Relaxed structures from a DFT study of Mg on Zn's site at the intrinsic stacking fault on (111) in ZnTe (F-43m)

They can include metastable forms and reference structures, such as a clean host or a free molecule. Learned potentials proposed many of the starting structures, and made any amorphous part.

A guest at one site (MgTe96Zn95), relaxed in r2SCAN:
192
Lattice="12.9704 -7.4884 0 0 14.9769 0 0 0 28.2747" pbc="T T T"
Te 6.484 -3.744 2.626
Te 10.81 -3.745 2.63
Te 0 0 2.629
Te 4.323 0 2.629
Te 8.646 0 2.626
Te 2.162 3.744 2.629
Te 6.484 3.743 2.63
Te 10.809 3.744 2.626
Te 0 7.488 2.626
Te 4.324 7.488 2.626
Te 8.647 7.489 2.626
Te 2.162 11.234 2.63
Zn 8.646 -4.991 3.507
Zn 2.162 -1.247 3.512
Zn 6.486 -1.248 3.509
Zn 10.807 -1.248 3.507
Zn 0.001 2.495 3.512
Zn 4.322 2.495 3.512
Zn 8.648 2.497 3.507
Zn 2.162 6.241 3.509
Zn 6.486 6.241 3.507
Zn 10.808 6.24 3.509
Zn 0 9.983 3.507
Zn 4.323 9.983 3.507
Te 8.644 -4.99 6.153
Te 2.162 -1.247 6.159
Te 6.485 -1.248 6.156
Te 10.805 -1.247 6.153
Te 0.001 2.495 6.159
Te 4.322 2.495 6.159
Te 8.65 2.498 6.153
Te 2.162 6.24 6.156
Te 6.489 6.241 6.153
Te 10.809 6.241 6.156
Te 0.001 9.981 6.153
Te 4.323 9.981 6.153
Zn 10.805 -6.238 7.032
Zn 8.646 -2.496 7.039
Zn 12.966 -2.494 7.032
Zn 10.809 1.248 7.036
Zn 6.489 1.251 7.032
Zn 4.328 4.994 7.032
Zn 8.648 4.993 7.039
Zn 2.162 8.735 7.039
Zn 6.485 8.737 7.036
Zn 0 12.476 7.032
Zn 4.323 12.476 7.032
Zn 2.162 1.248 7.051
Te 10.799 -6.235 9.676
Te 8.646 -2.496 9.686
Te 12.962 -2.491 9.676
Te 2.162 1.248 9.699
Te 10.809 1.248 9.682
Te 6.494 1.253 9.676
Te 4.332 4.998 9.676
Te 8.648 4.993 9.686
Te 2.162 8.735 9.686
Te 6.485 8.736 9.682
Te 0 12.47 9.676
Te 4.324 12.47 9.676
Zn 4.342 -0.011 10.549
Zn 2.162 3.766 10.549
Zn 12.952 7.478 10.549
Zn 10.807 -3.743 10.576
Zn 8.65 0 10.573
Zn 12.969 0.002 10.573
Zn 6.487 3.745 10.576
Zn 10.808 3.742 10.573
Zn 4.325 7.491 10.573
Zn 8.644 7.489 10.573
Zn 2.162 11.231 10.576
Zn 6.486 11.23 10.573
Te 10.813 -3.747 13.234
Te 4.416 -0.053 13.196
Te 8.668 -0.007 13.23
Te 12.966 0.021 13.23
Te 6.481 3.742 13.233
Te 10.792 3.73 13.23
Te 2.162 3.851 13.196
Te 12.878 7.435 13.196
Te 4.328 7.51 13.23
Te 8.626 7.481 13.23
Te 2.162 11.237 13.233
Te 6.501 11.218 13.23
Zn 8.652 -2.499 14.126
Zn 12.956 -2.464 14.127
Mg 2.162 1.248 14.118
Zn 6.52 1.244 14.127
Zn 10.809 1.248 14.132
Zn 4.337 5.024 14.126
Zn 8.641 4.989 14.126
Zn 12.949 4.964 14.127
Zn 2.162 8.742 14.126
Zn 6.485 8.736 14.132
Zn 10.774 8.732 14.126
Zn 4.344 12.453 14.127
Te 4.326 -2.497 16.783
Te 8.647 -2.496 16.781
Te 6.487 1.247 16.783
Te 10.809 1.248 16.785
Te 0 4.995 16.783
Te 4.323 4.995 16.783
Te 8.647 4.992 16.781
Te 12.968 4.992 16.783
Te 2.162 8.737 16.781
Te 6.485 8.736 16.785
Te 10.807 8.735 16.783
Te 2.162 1.248 16.885
Zn 6.487 -3.744 17.671
Zn 10.809 -3.744 17.668
Zn 4.339 -0.009 17.697
Zn 8.648 -0.001 17.671
Zn 6.485 3.744 17.668
Zn 10.808 3.744 17.671
Zn 2.162 3.763 17.697
Zn 0.001 7.49 17.671
Zn 4.323 7.489 17.671
Zn 8.646 7.488 17.671
Zn 12.955 7.48 17.697
Zn 2.162 11.233 17.668
Te 6.488 -3.745 20.317
Te 10.81 -3.745 20.314
Te 4.333 -0.006 20.337
Te 8.649 -0.002 20.317
Te 6.484 3.744 20.314
Te 10.806 3.744 20.317
Te 2.162 3.756 20.337
Te 0.001 7.491 20.317
Te 4.323 7.491 20.317
Te 8.645 7.487 20.317
Te 12.961 7.483 20.337
Te 2.162 11.234 20.314
Zn 8.649 -4.994 21.198
Zn 6.494 -1.253 21.21
Zn 2.162 -1.249 21.202
Zn 10.811 -1.249 21.198
Zn -0.001 2.497 21.202
Zn 4.325 2.497 21.202
Zn 8.645 2.495 21.198
Zn 6.483 6.24 21.198
Zn 10.8 6.235 21.21
Zn 2.162 6.251 21.21
Zn 0 9.987 21.198
Zn 4.324 9.987 21.198
Te 8.648 -4.993 23.845
Te 2.162 -1.249 23.849
Te 10.81 -1.249 23.845
Te -0.001 2.497 23.849
Te 4.324 2.497 23.849
Te 8.646 2.495 23.845
Te 6.484 6.24 23.845
Te 0 9.986 23.845
Te 4.324 9.986 23.845
Te 6.489 -1.25 23.854
Te 2.162 6.245 23.854
Te 10.805 6.238 23.854
Zn 10.808 -6.241 24.73
Zn 4.324 -2.496 24.73
Zn 8.651 -2.499 24.731
Zn 2.162 1.248 24.729
Zn 6.486 1.248 24.73
Zn 10.809 1.248 24.726
Zn 0 4.993 24.73
Zn 4.324 4.993 24.73
Zn 8.643 4.99 24.731
Zn 2.162 8.741 24.731
Zn 6.485 8.737 24.726
Zn 0 12.48 24.73
Te 10.809 -6.241 27.376
Te 4.324 -2.496 27.376
Te 8.649 -2.497 27.377
Te 2.162 1.248 27.376
Te 6.485 1.248 27.376
Te 10.809 1.248 27.373
Te 0 4.992 27.376
Te 4.323 4.992 27.376
Te 8.645 4.991 27.377
Te 2.162 8.739 27.377
Te 6.485 8.736 27.373
Te 0 12.481 27.376
Zn 6.486 -3.744 28.255
Zn 10.81 -3.745 28.258
Zn 0 0 28.257
Zn 4.323 0 28.257
Zn 8.647 0 28.255
Zn 2.162 3.744 28.257
Zn 6.484 3.743 28.258
Zn 10.808 3.744 28.255
Zn 0 7.489 28.255
Zn 4.324 7.489 28.255
Zn 8.647 7.488 28.255
Zn 2.162 11.234 28.258

A guest at one site (MgTe96Zn95), relaxed in r2SCAN:
192
Lattice="12.9704 -7.4884 0 0 14.9769 0 0 0 28.2747" pbc="T T T"
Te 6.479 -3.74 2.621
Te 10.809 -3.745 2.624
Te 0 0 2.627
Te 4.323 0.001 2.624
Te 8.647 0 2.629
Te 2.162 3.743 2.624
Te 6.492 3.748 2.621
Te 10.81 3.744 2.625
Te 0 7.48 2.621
Te 4.324 7.488 2.629
Te 8.648 7.489 2.624
Te 2.161 11.233 2.624
Zn 8.64 -4.988 3.495
Zn 10.808 -1.251 3.509
Zn 2.162 -1.248 3.509
Zn 6.484 -1.246 3.509
Zn 0 2.496 3.509
Zn 4.331 2.5 3.495
Zn 8.65 2.497 3.509
Zn 2.163 6.238 3.509
Zn 6.487 6.242 3.509
Zn 10.809 6.24 3.509
Zn 0 9.976 3.495
Zn 4.321 9.985 3.509
Te 8.632 -4.983 6.137
Te 4.339 2.505 6.138
Te 0 9.966 6.137
Te 10.809 -1.253 6.157
Te 2.162 -1.248 6.156
Te 6.482 -1.245 6.157
Te 0 2.495 6.155
Te 8.651 2.498 6.157
Te 2.163 6.236 6.157
Te 6.489 6.243 6.157
Te 10.81 6.241 6.156
Te 4.319 9.986 6.157
Zn 10.79 -6.229 7.012
Zn 4.322 -2.495 7.043
Zn 8.643 -2.494 7.038
Zn 10.809 1.243 7.038
Zn 2.181 1.259 7.012
Zn 6.49 1.25 7.038
Zn 0.001 4.99 7.043
Zn 4.328 4.994 7.038
Zn 8.649 4.993 7.043
Zn 2.162 8.732 7.038
Zn 6.481 8.739 7.038
Zn 0.001 12.458 7.011
Te 10.721 -6.19 9.651
Te 4.32 -2.494 9.691
Te 8.631 -2.484 9.685
Te 10.806 1.227 9.685
Te 2.25 1.299 9.651
Te 6.505 1.256 9.685
Te 0 4.987 9.691
Te 4.34 5.005 9.685
Te 8.651 4.994 9.691
Te 2.165 8.716 9.685
Te 6.466 8.745 9.685
Te 0 12.38 9.651
Zn 6.48 -3.741 10.58
Zn 10.789 -3.718 10.577
Mg 0 0 10.58
Zn 4.357 0.004 10.577
Zn 8.647 0 10.58
Zn 6.491 3.747 10.579
Zn 10.797 3.713 10.578
Zn 2.182 3.77 10.577
Zn 0 7.482 10.579
Zn 4.324 7.488 10.58
Zn 8.614 7.493 10.577
Zn 2.174 11.202 10.577
Te 6.485 -3.744 13.236
Te 10.807 -3.744 13.236
Te 4.325 0.001 13.235
Te 8.647 0 13.236
Te 2.164 3.745 13.236
Te 6.486 3.744 13.236
Te 10.809 3.742 13.236
Te 0 7.488 13.236
Te 4.324 7.488 13.236
Te 8.646 7.49 13.236
Te 2.161 11.231 13.236
Te 0 0 13.342
Zn 4.323 -2.496 14.128
Zn 8.647 -2.496 14.129
Zn 6.486 1.247 14.129
Zn 10.808 1.247 14.129
Zn 0 4.992 14.128
Zn 4.324 4.993 14.129
Zn 8.647 4.992 14.128
Zn 2.163 8.736 14.129
Zn 6.484 8.736 14.129
Zn 10.793 -6.231 14.157
Zn 2.179 1.258 14.158
Zn 0 12.461 14.157
Te 10.8 -6.235 16.806
Te 4.323 -2.496 16.784
Te 8.646 -2.495 16.784
Te 6.487 1.249 16.784
Te 10.809 1.246 16.784
Te 2.171 1.253 16.806
Te 0 4.991 16.784
Te 4.325 4.993 16.784
Te 8.648 4.993 16.784
Te 2.162 8.735 16.784
Te 6.484 8.737 16.784
Te 0 12.471 16.806
Zn 6.485 -3.744 17.67
Zn 10.807 -3.737 17.679
Zn 0 0 17.669
Zn 4.331 -0.002 17.679
Zn 8.647 0 17.67
Zn 6.487 3.745 17.67
Zn 10.804 3.739 17.679
Zn 2.164 3.751 17.679
Zn 0.001 7.487 17.67
Zn 4.324 7.488 17.67
Zn 8.64 7.487 17.679
Zn 2.167 11.227 17.679
Te 6.486 -3.745 20.316
Te 10.809 -3.741 20.322
Te 0 0 20.317
Te 4.326 -0.001 20.322
Te 8.647 0 20.316
Te 2.162 3.747 20.322
Te 6.485 3.744 20.316
Te 10.806 3.742 20.322
Te 0 7.489 20.316
Te 4.324 7.488 20.316
Te 8.645 7.487 20.322
Te 2.165 11.231 20.322
Zn 8.647 -4.992 21.199
Zn 2.162 -1.248 21.198
Zn 6.488 -1.25 21.2
Zn 10.809 -1.245 21.2
Zn 0 2.496 21.198
Zn 4.324 2.496 21.199
Zn 8.645 2.495 21.2
Zn 2.162 6.243 21.2
Zn 6.483 6.239 21.2
Zn 10.809 6.24 21.198
Zn 0 9.984 21.199
Zn 4.327 9.983 21.2
Te 8.647 -4.992 23.846
Te 2.162 -1.248 23.844
Te 6.487 -1.249 23.846
Te 10.809 -1.247 23.846
Te 0 2.495 23.844
Te 4.324 2.496 23.846
Te 8.646 2.495 23.846
Te 2.162 6.241 23.846
Te 6.484 6.24 23.846
Te 10.809 6.24 23.844
Te 0 9.984 23.846
Te 4.325 9.984 23.846
Zn 10.809 -6.241 24.726
Zn 4.324 -2.496 24.724
Zn 8.648 -2.496 24.728
Zn 2.162 1.248 24.726
Zn 6.485 1.247 24.728
Zn 10.809 1.249 24.728
Zn 0 4.992 24.724
Zn 4.323 4.992 24.728
Zn 8.648 4.992 24.724
Zn 2.163 8.737 24.728
Zn 6.486 8.736 24.728
Zn 0 12.481 24.726
Te 10.809 -6.241 27.373
Te 4.322 -2.495 27.369
Te 8.647 -2.496 27.374
Te 2.162 1.248 27.373
Te 6.486 1.248 27.374
Te 10.809 1.248 27.374
Te 0 4.99 27.369
Te 4.324 4.992 27.374
Te 8.649 4.993 27.369
Te 2.162 8.736 27.374
Te 6.485 8.736 27.374
Te 0 12.481 27.373
Zn 6.483 -3.743 28.25
Zn 10.809 -3.744 28.253
Zn 0 0 28.255
Zn 4.324 0 28.253
Zn 8.647 0 28.256
Zn 2.162 3.744 28.253
Zn 6.488 3.746 28.25
Zn 10.809 3.745 28.253
Zn 0 7.485 28.25
Zn 4.324 7.488 28.257
Zn 8.648 7.488 28.253
Zn 2.162 11.233 28.253

A guest at one site (MgTe96Zn95), relaxed in r2SCAN:
192
Lattice="12.9704 -7.4884 0 0 14.9769 0 0 0 28.2747" pbc="T T T"
Te 6.488 -3.746 2.632
Te 10.809 -3.744 2.632
Te 0 0 2.631
Te 4.324 0 2.632
Te 8.647 0 2.627
Te 2.162 3.744 2.632
Te 6.483 3.743 2.632
Te 10.809 3.744 2.632
Te 0 7.491 2.632
Te 4.324 7.488 2.627
Te 8.647 7.488 2.632
Te 2.162 11.233 2.632
Zn 8.649 -4.993 3.515
Zn 2.162 -1.248 3.513
Zn 6.486 -1.248 3.51
Zn 10.809 -1.248 3.51
Zn 0 2.496 3.513
Zn 4.322 2.495 3.515
Zn 8.647 2.495 3.51
Zn 2.163 6.241 3.51
Zn 6.485 6.24 3.51
Zn 10.809 6.24 3.513
Zn 0 9.986 3.515
Zn 4.324 9.984 3.51
Te 8.649 -4.993 6.161
Te 2.162 -1.248 6.16
Te 6.486 -1.248 6.156
Te 10.808 -1.248 6.156
Te 0 2.495 6.16
Te 4.322 2.495 6.161
Te 8.648 2.495 6.156
Te 2.163 6.24 6.156
Te 6.485 6.241 6.156
Te 10.809 6.24 6.16
Te 0 9.986 6.161
Te 4.323 9.984 6.156
Zn 10.81 -6.241 7.044
Zn 4.325 -2.497 7.036
Zn 8.647 -2.496 7.038
Zn 2.161 1.247 7.044
Zn 6.486 1.248 7.038
Zn 10.809 1.247 7.038
Zn 0 4.993 7.036
Zn 4.325 4.992 7.038
Zn 8.646 4.992 7.036
Zn 2.162 8.736 7.038
Zn 6.485 8.737 7.038
Zn 0 12.482 7.044
Te 10.81 -6.241 9.69
Te 4.326 -2.498 9.681
Te 8.645 -2.495 9.683
Te 2.161 1.247 9.69
Te 6.487 1.249 9.683
Te 10.809 1.246 9.683
Te 0 4.994 9.681
Te 4.326 4.993 9.683
Te 8.645 4.991 9.681
Te 2.162 8.734 9.683
Te 6.484 8.738 9.683
Te 0 12.482 9.69
Zn 6.486 -3.744 10.574
Zn 10.809 -3.74 10.566
Zn 0.001 0 10.585
Zn 4.328 -0.002 10.566
Zn 8.647 0 10.571
Zn 2.163 3.748 10.567
Zn 6.485 3.744 10.574
Zn 10.806 3.742 10.566
Zn 0 7.488 10.574
Zn 4.324 7.488 10.571
Zn 8.644 7.487 10.566
Zn 2.165 11.23 10.566
Te 6.487 -3.746 13.23
Te 10.809 -3.734 13.22
Te 0 0 13.244
Te 4.333 -0.005 13.22
Te 8.647 0 13.227
Te 6.484 3.743 13.23
Te 10.8 3.738 13.22
Te 2.162 3.755 13.22
Te 0 7.49 13.23
Te 4.324 7.488 13.227
Te 8.638 7.483 13.22
Te 2.171 11.227 13.22
Zn 10.79 -6.23 14.097
Zn 4.326 -2.498 14.123
Zn 8.646 -2.494 14.122
Zn 6.488 1.247 14.122
Zn 10.807 1.246 14.122
Zn 2.18 1.258 14.097
Zn 0 4.994 14.123
Zn 4.324 4.995 14.122
Zn 8.645 4.991 14.123
Zn 2.164 8.734 14.122
Zn 6.483 8.736 14.122
Zn 0 12.458 14.097
Te 10.716 -6.187 16.743
Te 2.256 1.302 16.743
Te 0 12.373 16.743
Te 4.321 -2.495 16.779
Te 8.632 -2.482 16.778
Te 10.805 1.228 16.778
Te 6.506 1.254 16.778
Te 0 4.989 16.779
Te 4.339 5.006 16.778
Te 8.65 4.994 16.779
Te 2.167 8.716 16.778
Te 6.466 8.743 16.778
Zn 6.481 -3.742 17.668
Zn 10.791 -3.715 17.669
Mg 0.001 0 17.654
Zn 4.358 0.001 17.669
Zn 8.647 0 17.674
Zn 6.49 3.747 17.668
Zn 10.793 3.714 17.669
Zn 2.18 3.773 17.669
Zn 0.001 7.484 17.668
Zn 4.324 7.488 17.674
Zn 8.613 7.49 17.669
Zn 2.178 11.202 17.669
Te 6.485 -3.744 20.314
Te 10.809 -3.742 20.316
Te 4.325 -0.002 20.316
Te 8.647 0 20.319
Te 2.162 3.746 20.316
Te 6.486 3.744 20.314
Te 10.807 3.743 20.316
Te 0 7.488 20.314
Te 4.324 7.488 20.319
Te 8.646 7.487 20.316
Te 2.164 11.232 20.316
Te 0 0 20.416
Zn 8.647 -4.992 21.197
Zn 2.177 -1.256 21.226
Zn 6.486 -1.249 21.2
Zn 10.809 -1.247 21.2
Zn 0.001 2.513 21.227
Zn 4.324 2.496 21.197
Zn 8.647 2.496 21.2
Zn 2.162 6.241 21.2
Zn 6.485 6.24 21.2
Zn 10.794 6.232 21.227
Zn 0.001 9.984 21.197
Zn 4.325 9.984 21.2
Te 8.648 -4.993 23.844
Te 6.487 -1.25 23.848
Te 10.81 -1.246 23.848
Te 4.323 2.496 23.844
Te 8.645 2.496 23.848
Te 2.161 6.242 23.848
Te 6.484 6.238 23.847
Te 0 9.985 23.844
Te 4.326 9.984 23.847
Te 2.172 -1.254 23.868
Te 0 2.507 23.868
Te 10.799 6.235 23.868
Zn 10.808 -6.239 24.733
Zn 4.333 -2.501 24.741
Zn 8.649 -2.497 24.728
Zn 2.164 1.249 24.733
Zn 6.484 1.246 24.728
Zn 10.809 1.25 24.728
Zn 0 5.002 24.741
Zn 4.322 4.992 24.728
Zn 8.638 4.987 24.741
Zn 2.163 8.739 24.728
Zn 6.487 8.735 24.728
Zn 0.001 12.479 24.733
Te 10.808 -6.24 27.38
Te 4.328 -2.499 27.385
Te 8.648 -2.497 27.375
Te 2.163 1.248 27.38
Te 6.484 1.247 27.375
Te 10.809 1.249 27.375
Te 0 4.997 27.385
Te 4.323 4.992 27.375
Te 8.643 4.99 27.385
Te 2.162 8.738 27.375
Te 6.487 8.736 27.375
Te 0 12.48 27.38
Zn 6.49 -3.747 28.261
Zn 10.809 -3.744 28.26
Zn 0 0 28.259
Zn 4.324 0 28.26
Zn 8.647 0 28.255
Zn 2.162 3.745 28.26
Zn 6.481 3.742 28.261
Zn 10.809 3.744 28.26
Zn 0 7.493 28.261
Zn 4.324 7.488 28.255
Zn 8.647 7.488 28.26
Zn 2.163 11.232 28.26

A guest at one site (MgTe96Zn95), relaxed in r2SCAN:
192
Lattice="12.9704 -7.4884 0 0 14.9769 0 0 0 28.2747" pbc="T T T"
Zn 4.341 -0.01 0.015
Zn 2.162 3.764 0.015
Zn 12.954 7.479 0.015
Te 6.488 -3.745 2.633
Te 10.81 -3.745 2.63
Te 8.649 -0.002 2.633
Te 6.485 3.744 2.63
Te 10.807 3.744 2.633
Te 0.001 7.491 2.633
Te 4.323 7.491 2.633
Te 8.646 7.487 2.633
Te 2.162 11.234 2.631
Te 4.334 -0.006 2.655
Te 2.162 3.756 2.655
Te 12.96 7.482 2.655
Zn 8.649 -4.994 3.514
Zn 6.495 -1.254 3.527
Zn 2.162 -1.25 3.519
Zn 10.811 -1.248 3.514
Zn -0.001 2.497 3.519
Zn 4.326 2.497 3.519
Zn 8.646 2.495 3.514
Zn 6.484 6.24 3.514
Zn 10.799 6.235 3.527
Zn 2.162 6.252 3.527
Zn 0 9.987 3.514
Zn 4.325 9.987 3.514
Te 8.648 -4.993 6.161
Te 6.49 -1.25 6.171
Te 2.162 -1.249 6.166
Te 10.81 -1.249 6.161
Te 0 2.497 6.166
Te 4.325 2.497 6.166
Te 8.647 2.495 6.161
Te 2.162 6.245 6.171
Te 6.485 6.24 6.161
Te 10.805 6.238 6.171
Te 0 9.986 6.161
Te 4.324 9.986 6.161
Zn 10.809 -6.241 7.046
Zn 4.325 -2.497 7.046
Zn 8.652 -2.499 7.047
Zn 2.162 1.248 7.045
Zn 6.487 1.248 7.046
Zn 10.809 1.248 7.041
Zn 0 4.993 7.045
Zn 4.324 4.993 7.046
Zn 8.643 4.99 7.047
Zn 2.162 8.742 7.047
Zn 6.486 8.737 7.041
Zn 0 12.48 7.046
Te 10.809 -6.24 9.691
Te 4.324 -2.496 9.691
Te 8.649 -2.497 9.692
Te 2.162 1.248 9.69
Te 6.486 1.248 9.691
Te 10.809 1.248 9.687
Te 0 4.992 9.691
Te 4.324 4.992 9.691
Te 8.646 4.991 9.692
Te 2.162 8.738 9.692
Te 6.486 8.736 9.687
Te 0.001 12.48 9.691
Zn 6.486 -3.745 10.575
Zn 10.81 -3.745 10.579
Zn 0.001 0 10.577
Zn 4.324 0 10.577
Zn 8.648 0 10.575
Zn 2.162 3.744 10.577
Zn 6.485 3.744 10.579
Zn 10.809 3.743 10.575
Zn 0 7.489 10.575
Zn 4.325 7.489 10.575
Zn 8.647 7.489 10.575
Zn 2.162 11.234 10.579
Te 10.809 -3.744 13.233
Te 0.001 0 13.232
Te 4.324 0 13.232
Te 8.648 0.001 13.231
Te 2.162 3.744 13.232
Te 6.486 3.744 13.234
Te 10.81 3.743 13.231
Te -0.001 7.488 13.231
Te 4.325 7.488 13.231
Te 8.647 7.49 13.231
Te 2.162 11.232 13.234
Te 6.485 11.231 13.231
Zn 10.809 -6.241 14.122
Zn 4.324 -2.496 14.123
Zn 8.645 -2.495 14.119
Zn 2.162 1.248 14.124
Zn 6.486 1.247 14.123
Zn 10.809 1.248 14.125
Zn 0.001 4.992 14.122
Zn 4.323 4.992 14.122
Zn 8.65 4.993 14.119
Zn 2.162 8.733 14.119
Zn 6.486 8.736 14.125
Zn 0 12.481 14.122
Te 10.81 -6.24 16.776
Te 4.323 -2.496 16.776
Te 8.641 -2.492 16.772
Te 2.162 1.248 16.778
Te 6.485 1.249 16.776
Te 10.809 1.248 16.779
Te 0 4.991 16.776
Te 4.325 4.991 16.776
Te 8.654 4.996 16.772
Te 2.162 8.729 16.772
Te 6.486 8.736 16.779
Te 0.001 12.48 16.776
Zn 6.484 -3.744 17.664
Zn 10.802 -3.74 17.65
Zn 0 0 17.664
Zn 4.324 0 17.664
Zn 8.646 0.002 17.664
Zn 2.162 3.745 17.664
Zn 6.493 3.749 17.651
Zn 10.812 3.744 17.664
Zn 0 7.486 17.664
Zn 4.325 7.486 17.664
Zn 8.649 7.49 17.664
Zn 2.162 11.224 17.651
Te 6.481 -3.743 20.31
Te 10.793 -3.735 20.291
Te 0.001 0 20.309
Te 4.323 0 20.309
Te 8.644 0.003 20.31
Te 2.162 3.743 20.309
Te 10.813 3.745 20.31
Te 6.501 3.753 20.292
Te 0 7.484 20.31
Te 4.325 7.484 20.31
Te 8.65 7.491 20.31
Te 2.162 11.215 20.292
Zn 8.643 -4.99 21.192
Zn 12.952 -4.982 21.165
Zn 6.484 -1.247 21.195
Zn 10.805 -1.246 21.192
Zn 4.343 2.507 21.166
Zn 8.651 2.498 21.192
Zn 2.162 6.239 21.194
Zn 6.489 6.242 21.192
Zn 10.81 6.241 21.195
Zn 0 9.98 21.192
Zn 4.324 9.98 21.192
Zn 2.162 13.707 21.166
Te 12.883 -4.942 23.805
Te 6.482 -1.247 23.843
Te 10.793 -1.236 23.84
Te 4.411 2.547 23.805
Te 8.666 2.503 23.84
Te 12.968 2.476 23.84
Te 2.162 6.237 23.843
Te 10.812 6.242 23.843
Te 6.501 6.253 23.84
Te 4.327 9.965 23.84
Te 8.628 9.992 23.84
Te 2.162 13.628 23.806
Zn 8.643 -2.493 24.728
Zn 12.953 -2.47 24.726
Mg 2.162 1.248 24.729
Zn 10.809 1.248 24.73
Zn 6.518 1.25 24.726
Zn 4.342 5.02 24.726
Zn 8.652 4.995 24.728
Zn 12.956 4.963 24.726
Zn 2.162 8.731 24.728
Zn 6.486 8.736 24.731
Zn 10.776 8.739 24.726
Zn 4.338 12.451 24.726
Te 4.325 -2.497 27.376
Te 8.647 -2.496 27.375
Te 6.487 1.247 27.376
Te 10.809 1.248 27.377
Te 0 4.994 27.375
Te 4.324 4.994 27.376
Te 8.647 4.992 27.375
Te 2.162 8.736 27.375
Te 6.486 8.737 27.377
Te 10.808 8.735 27.375
Te -0.001 12.48 27.376
Te 2.162 1.248 27.486
Zn 6.486 -3.744 28.26
Zn 10.809 -3.744 28.257
Zn 8.648 0 28.26
Zn 6.486 3.744 28.258
Zn 10.809 3.744 28.26
Zn 0 7.489 28.26
Zn 4.324 7.489 28.26
Zn 8.647 7.488 28.26
Zn 2.162 11.233 28.258
